Relaxed surfaces of MgZnSb4 (P21/c)

Miller indices refer to the conventional cell with roughly a = 10.5 Å, b = 8.7 Å, c = 9.1 Å, beta = 102.3°. A slab's termination, or an adsorbate's site, needn't be the most stable one. Unless it was free, the lattice is the bulk crystal's, which may come from another functional.

A (100) slab (8 Mg, 32 Sb and 8 Zn atoms), relaxed in r2SCAN+rVV10:
48
Lattice="8.6414 0 0 0 8.9273 0 0 0 32.7542" pbc="T T F"
Sb 8.006 1.263 6.998
Sb 4.956 5.727 6.998
Zn 5.524 1.186 7.829
Zn 7.438 5.649 7.829
Sb 4.242 3.416 8.509
Sb 0.078 7.879 8.509
Sb 8.439 3.397 8.824
Sb 4.523 7.86 8.824
Mg 2.132 3.391 10.405
Mg 2.189 7.855 10.405
Sb 6.203 3.182 10.527
Sb 6.759 7.646 10.527
Sb 2.286 1.157 12.015
Sb 2.034 5.621 12.015
Mg 6.484 0.945 12.164
Mg 6.478 5.409 12.164
Sb 0.148 1.046 13.809
Sb 4.173 5.51 13.809
Sb 4.294 1.146 13.95
Sb 0.026 5.61 13.95
Zn 3.475 3.359 15.243
Zn 0.846 7.823 15.243
Sb 0.789 3.299 15.417
Sb 3.532 7.762 15.417
Sb 5.109 3.4 17.337
Sb 7.853 7.864 17.337
Zn 7.795 3.34 17.511
Zn 5.167 7.803 17.511
Sb 4.347 1.089 18.804
Sb 8.615 5.553 18.804
Sb 8.494 1.189 18.945
Sb 4.468 5.653 18.945
Mg 2.157 1.291 20.59
Mg 2.164 5.754 20.59
Sb 6.355 1.079 20.739
Sb 6.607 5.542 20.739
Sb 1.882 3.517 22.227
Sb 2.438 7.981 22.227
Mg 6.453 3.308 22.349
Mg 6.509 7.772 22.349
Sb 4.118 3.303 23.93
Sb 0.203 7.766 23.93
Sb 8.563 3.284 24.245
Sb 4.399 7.747 24.245
Zn 3.118 1.05 24.925
Zn 1.203 5.514 24.925
Sb 0.635 0.973 25.756
Sb 3.685 5.436 25.756

A (110) slab (8 Mg, 32 Sb and 8 Zn atoms), relaxed in r2SCAN+rVV10:
48
Lattice="8.9273 0 0 -2.2306 13.3628 0 0 0 25.3845" pbc="T T F"
Sb 5.704 0.994 7.209
Sb 3.448 2.7 7.49
Sb 1.111 9.627 7.683
Sb 5.521 10.006 7.689
Mg 3.467 5.495 7.849
Sb 7.801 2.794 7.871
Sb 5.579 7.221 7.93
Mg 7.753 5.601 7.983
Zn 1.171 1.49 8.084
Sb 1.181 6.902 8.401
Zn -1.113 10.092 9.128
Sb 3.265 10.372 9.404
Zn 3.345 13.025 9.513
Sb -1.027 12.75 9.657
Sb 3.184 3.095 10.304
Sb 7.66 2.871 10.69
Sb 5.501 6.994 10.77
Sb 3.482 0.391 11.025
Sb 7.76 0.098 11.065
Sb 1.147 7.056 11.208
Sb -1.207 8.643 11.426
Zn 3.392 8.563 11.353
Mg 5.408 4.268 11.509
Mg 0.969 4.248 11.554
Mg 3.497 0.125 13.83
Mg 7.985 0.105 13.876
Sb 3.442 9.092 13.959
Zn -1.156 9.172 14.031
Sb 1.089 10.679 14.176
Sb 5.634 4.274 14.32
Sb 0.984 3.982 14.36
Sb 5.662 10.741 14.615
Sb 5.734 1.501 14.694
Sb 1.282 1.278 15.081
Sb 3.263 4.985 15.727
Zn 7.818 4.711 15.871
Sb -1.029 7.364 15.98
Zn 3.349 7.643 16.256
Sb 1.055 10.834 16.984
Zn 3.295 2.883 17.3
Mg 3.41 12.135 17.401
Sb 5.593 1.579 17.514
Sb 5.584 10.515 17.454
Mg -1.231 12.24 17.536
Sb 5.642 7.73 17.696
Sb 1.125 8.109 17.702
Sb 1.018 1.673 17.894
Sb 7.689 3.378 18.175

A (001) slab (8 Mg, 32 Sb and 8 Zn atoms), relaxed in r2SCAN+rVV10:
48
Lattice="8.6414 0 0 0 10.4339 0 0 0 31.3146" pbc="T T F"
Sb 7.987 5.739 7.628
Sb 2.04 9.709 7.561
Zn 5.42 5.904 8.298
Sb 4.136 8.229 8.732
Mg 6.268 9.931 8.747
Sb 8.583 8.31 8.85
Mg 2.052 1.591 9.462
Sb 4.258 3.808 9.542
Sb 6.476 2.087 9.713
Sb 0.041 3.867 9.717
Zn 3.463 7.693 11.214
Sb 0.792 7.478 11.403
Sb 5.066 5.601 11.631
Zn 7.761 5.421 11.689
Sb 2.161 0.961 12.245
Mg 6.49 0.949 12.348
Sb 4.273 9.612 12.815
Sb 0.074 9.67 13.025
Sb 8.58 4.598 14.035
Mg 2.208 2.944 14.212
Sb 4.461 4.615 14.191
Sb 6.534 2.755 14.488
Sb 3.616 8.599 15.396
Zn 0.914 8.708 15.4
Zn 5.234 6.497 15.915
Sb 7.937 6.606 15.919
Sb 2.214 2.016 16.827
Sb 0.14 0.156 17.123
Mg 6.528 1.827 17.102
Sb 4.259 0.173 17.28
Sb 4.395 5.535 18.29
Sb 8.594 5.593 18.5
Mg 2.17 3.822 18.966
Sb 6.482 3.81 19.07
Zn 3.44 9.784 19.626
Sb 0.745 9.604 19.683
Sb 5.112 7.727 19.911
Zn 7.784 7.512 20.101
Sb 4.362 0.905 21.598
Sb 2.155 2.684 21.602
Sb 8.579 0.963 21.772
Mg 6.373 3.18 21.853
Sb 4.263 6.895 22.465
Mg 1.947 5.275 22.567
Sb 8.456 6.976 22.582
Zn 1.099 9.301 23.016
Sb 3.666 9.466 23.687
Sb 6.36 5.496 23.754

A (210) slab (12 Mg, 48 Sb and 12 Zn atoms), relaxed in r2SCAN+rVV10 with the first 40 atoms held:
72
Lattice="8.9273 0 0 -2.2306 20.0645 0 0 0 29.4302" pbc="T T F"
Sb 3.367 11.333 11.55
Zn -1.129 11.296 11.731
Zn 7.828 6.443 12.009
Sb 3.332 6.62 12.064
Mg 1.111 0.039 12.2
Mg 5.575 0.061 12.187
Sb 5.502 2.87 12.465
Sb 1.042 12.69 12.474
Sb 1.193 2.844 12.566
Sb 5.661 12.663 12.575
Mg 1.124 15.495 12.84
Mg 5.588 15.472 12.853
Sb 7.831 8.914 12.976
Zn 3.335 9.09 13.032
Zn 3.364 4.238 13.309
Sb 7.796 4.201 13.491
Sb 3.356 16.37 14.203
Sb -1.107 16.242 14.279
Sb 5.506 9.066 14.611
Sb 1.197 9.167 14.637
Sb -1.192 18.987 14.793
Sb 3.426 19.089 14.819
Sb 5.576 11.784 15.227
Sb 1.112 11.913 15.151
Sb 3.367 3.889 15.94
Zn 7.799 3.852 16.121
Zn 5.597 19.064 16.398
Sb 1.101 19.241 16.454
Mg -1.119 12.66 16.59
Mg 3.344 12.682 16.577
Sb 1.042 5.246 16.864
Sb 3.271 15.492 16.855
Sb 5.661 5.22 16.965
Sb -1.037 15.465 16.956
Mg 5.588 8.029 17.243
Mg 1.124 8.051 17.23
Sb 7.831 1.47 17.366
Zn 3.335 1.647 17.422
Zn 1.134 16.859 17.699
Sb 5.565 16.822 17.88
Sb 3.573 18.782 6.912
Sb 3.493 0.088 7.869
Zn -0.954 18.695 7.94
Sb 7.957 0.026 8.214
Sb -0.909 16.144 8.48
Zn 3.498 17.056 8.889
Mg 3.417 2.648 8.996
Mg 7.793 2.632 9.172
Sb 1.157 3.832 9.917
Sb 5.589 3.999 9.85
Sb 5.722 16.369 10.162
Sb 1.061 6.594 10.346
Sb 1.253 16.666 10.254
Sb 5.639 6.722 10.399
Sb 1.108 19.466 10.624
Sb 5.576 19.091 10.865
Sb 3.356 9.063 18.565
Sb 7.825 8.689 18.807
Sb 5.524 1.368 19.031
Sb 1.175 1.496 19.084
Sb -1.248 11.489 19.176
Sb 3.211 11.786 19.268
Sb 1.079 4.258 19.514
Sb 5.574 4.091 19.58
Mg 3.369 5.458 20.258
Mg 7.746 5.442 20.434
Zn 5.435 11.098 20.541
Sb 0.914 12.01 20.951
Sb 3.206 8.064 21.216
Zn 0.959 9.46 21.49
Sb 7.67 8.002 21.562
Sb 5.36 9.373 22.518
